Relaxed structures: P-3m1 MgAl2C2(0001) on Fd-3m Ge(111)

4 cells of MgAl2C2(0001) on 3 of Ge(111), with [2-1-10] along [1-21]; the film is strained by +2.9% and +2.9% in the plane and −1.1% along its normal. The learned potential PET-MAD placed the film on the substrate, for up to three pairs of terminations. DFT then relaxed up to 6 Å on each side of the interface, with the rest of the substrate held and the rest of the film rigid, and the same atoms of each slab alone.

The interface (32 Al, 32 C, 42 Ge, 3 H and 16 Mg atoms), relaxed in r2SCAN+rVV10:
125
Lattice="0 6.9296 0 -6.0012 -3.4648 0 0 0 60.48" pbc="T T F"
H -5.991 1.156 7.479
H -1.99 1.156 7.479
H -3.99 4.621 7.479
Ge -5.992 1.157 9.021
Ge -1.992 1.157 9.021
Ge -3.992 4.622 9.021
Ge -5.993 -1.153 9.8
Ge -3.993 2.312 9.8
Ge -1.992 5.776 9.8
Ge -5.994 -1.154 12.245
Ge -3.993 2.311 12.245
Ge -1.993 5.775 12.245
Ge -3.994 0.001 13.068
Ge -5.994 3.465 13.068
Ge -1.993 3.465 13.068
Ge -4.001 0 15.517
Ge 0 0 15.517
Ge -2 3.465 15.517
Ge -4.001 -2.31 16.333
Ge -2 1.155 16.333
Ge 0 4.62 16.333
Ge -4.001 -2.31 18.783
Ge -2 1.155 18.783
Ge 0 4.62 18.783
Ge -2 -1.155 19.6
Ge -4.001 2.31 19.6
Ge 0 2.31 19.6
Ge -2 -1.155 22.05
Ge -4.001 2.31 22.05
Ge 0 2.31 22.05
Ge -4.001 0 22.867
Ge 0 0 22.867
Ge -2 3.465 22.867
Ge -4.002 -0.008 25.32
Ge -0.024 0 25.321
Ge -2.004 3.478 25.319
Ge -4.025 -2.323 26.126
Ge -5.991 1.151 26.132
Ge -2.018 1.178 26.132
Ge -4.029 -2.317 28.578
Ge -2.026 1.175 28.587
Ge -0.005 4.617 28.588
Ge -2.021 -1.152 29.318
Ge -0.015 2.308 29.497
Ge -4.024 2.318 29.555
C -4.045 2.332 31.633
Al -5.113 -2.741 31.805
Al -2.043 -1.135 31.777
Al -5.116 0.482 31.812
Al -1.912 2.325 31.819
C -4.032 -1.131 32.47
C -1.05 0.588 32.47
C -1.05 4.069 32.467
Mg -2.964 0.449 33.886
Mg -0.044 2.33 33.921
Mg -2.961 4.209 33.885
Mg -0.214 5.801 33.886
C -5.046 -2.87 35.464
C -2.048 -1.134 35.481
C -5.046 0.603 35.464
C -2.053 2.331 35.465
Al -4.058 -1.134 35.912
Al -1.043 0.608 35.912
Al -4.048 2.331 35.88
Al -1.043 4.055 35.912
Al -5.049 -2.866 37.616
Al -2.048 -1.134 37.616
Al -5.049 0.599 37.616
Al -2.048 2.331 37.616
C -4.049 -1.134 38.065
C -1.048 0.599 38.065
C -4.049 2.331 38.065
C -1.048 4.063 38.065
Mg -3.049 0.598 39.614
Mg -0.049 2.33 39.614
Mg -3.049 4.063 39.614
Mg -0.049 5.795 39.614
C -5.049 -2.865 41.162
C -2.048 -1.133 41.162
C -5.049 0.599 41.162
C -2.048 2.332 41.162
Al -4.049 -1.133 41.611
Al -1.048 0.599 41.611
Al -4.049 2.331 41.611
Al -1.048 4.064 41.611
Al -5.049 -2.866 43.312
Al -2.048 -1.134 43.312
Al -5.049 0.599 43.312
Al -2.048 2.331 43.312
C -4.049 -1.134 43.761
C -1.048 0.599 43.761
C -4.049 2.331 43.761
C -1.048 4.063 43.761
Mg -3.049 0.598 45.309
Mg -0.049 2.33 45.309
Mg -3.049 4.063 45.309
Mg -0.049 5.795 45.309
C -5.049 -2.865 46.857
C -2.048 -1.133 46.857
C -5.049 0.599 46.857
C -2.048 2.332 46.857
Al -4.049 -1.133 47.307
Al -1.048 0.599 47.307
Al -4.049 2.331 47.307
Al -1.048 4.064 47.307
Al -5.049 -2.865 49.013
Al -2.048 -1.133 49.013
Al -5.049 0.6 49.013
Al -2.048 2.332 49.013
C -4.047 -1.133 49.462
C -1.046 0.599 49.462
C -4.047 2.332 49.462
C -1.046 4.064 49.462
Mg -3.047 0.604 51.01
Mg -0.046 2.337 51.01
Mg -3.047 4.069 51.01
Mg -0.046 5.801 51.01
C -5.048 -2.859 52.603
C -2.047 -1.127 52.603
C -5.048 0.606 52.603
C -2.047 2.338 52.603
Al -4.047 -1.127 53.006
Al -1.046 0.606 53.006
Al -4.047 2.338 53.006
Al -1.046 4.071 53.006

The strained slab of P-3m1 MgAl2C2(0001) alone (32 Al, 32 C and 16 Mg atoms), relaxed in r2SCAN+rVV10:
80
Lattice="0 6.9296 0 -6.0012 -3.4648 0 0 0 34.56" pbc="T T F"
Al -5.053 -2.864 6.743
Al -2.053 -1.132 6.743
Al -5.053 0.601 6.743
Al -2.053 2.333 6.743
C -4.053 -1.132 7.136
C -1.053 0.601 7.136
C -4.053 2.333 7.136
C -1.053 4.066 7.136
Mg -3.052 0.601 8.723
Mg -0.052 2.334 8.723
Mg -3.053 4.066 8.723
Mg -0.052 5.798 8.723
C -5.052 -2.864 10.283
C -2.052 -1.131 10.283
C -5.053 0.601 10.284
C -2.052 2.333 10.284
Al -4.052 -1.131 10.73
Al -1.052 0.601 10.73
Al -4.052 2.333 10.73
Al -1.052 4.066 10.73
Al -5.052 -2.864 12.436
Al -2.052 -1.131 12.436
Al -5.052 0.601 12.436
Al -2.052 2.334 12.436
C -4.052 -1.131 12.885
C -1.052 0.601 12.885
C -4.052 2.333 12.885
C -1.052 4.066 12.885
Mg -3.053 0.601 14.434
Mg -0.052 2.333 14.434
Mg -3.053 4.065 14.434
Mg -0.052 5.798 14.434
C -5.052 -2.863 15.982
C -2.052 -1.131 15.982
C -5.052 0.602 15.982
C -2.052 2.334 15.982
Al -4.053 -1.131 16.431
Al -1.052 0.601 16.431
Al -4.053 2.334 16.431
Al -1.052 4.066 16.431
Al -5.052 -2.864 18.131
Al -2.052 -1.131 18.131
Al -5.052 0.601 18.131
Al -2.052 2.334 18.131
C -4.052 -1.131 18.581
C -1.052 0.601 18.581
C -4.052 2.333 18.581
C -1.052 4.066 18.581
Mg -3.053 0.601 20.129
Mg -0.052 2.333 20.129
Mg -3.053 4.065 20.129
Mg -0.052 5.798 20.129
C -5.052 -2.863 21.677
C -2.052 -1.131 21.677
C -5.052 0.602 21.677
C -2.052 2.334 21.677
Al -4.053 -1.131 22.127
Al -1.052 0.601 22.127
Al -4.053 2.334 22.127
Al -1.052 4.066 22.127
Al -5.053 -2.863 23.833
Al -2.052 -1.13 23.833
Al -5.053 0.602 23.833
Al -2.052 2.334 23.833
C -4.051 -1.131 24.282
C -1.05 0.602 24.282
C -4.051 2.334 24.282
C -1.05 4.066 24.282
Mg -3.05 0.606 25.83
Mg -0.05 2.339 25.83
Mg -3.05 4.071 25.83
Mg -0.05 5.804 25.83
C -5.052 -2.857 27.423
C -2.051 -1.124 27.423
C -5.052 0.608 27.423
C -2.051 2.34 27.423
Al -4.051 -1.124 27.826
Al -1.05 0.608 27.826
Al -4.051 2.341 27.826
Al -1.05 4.073 27.826
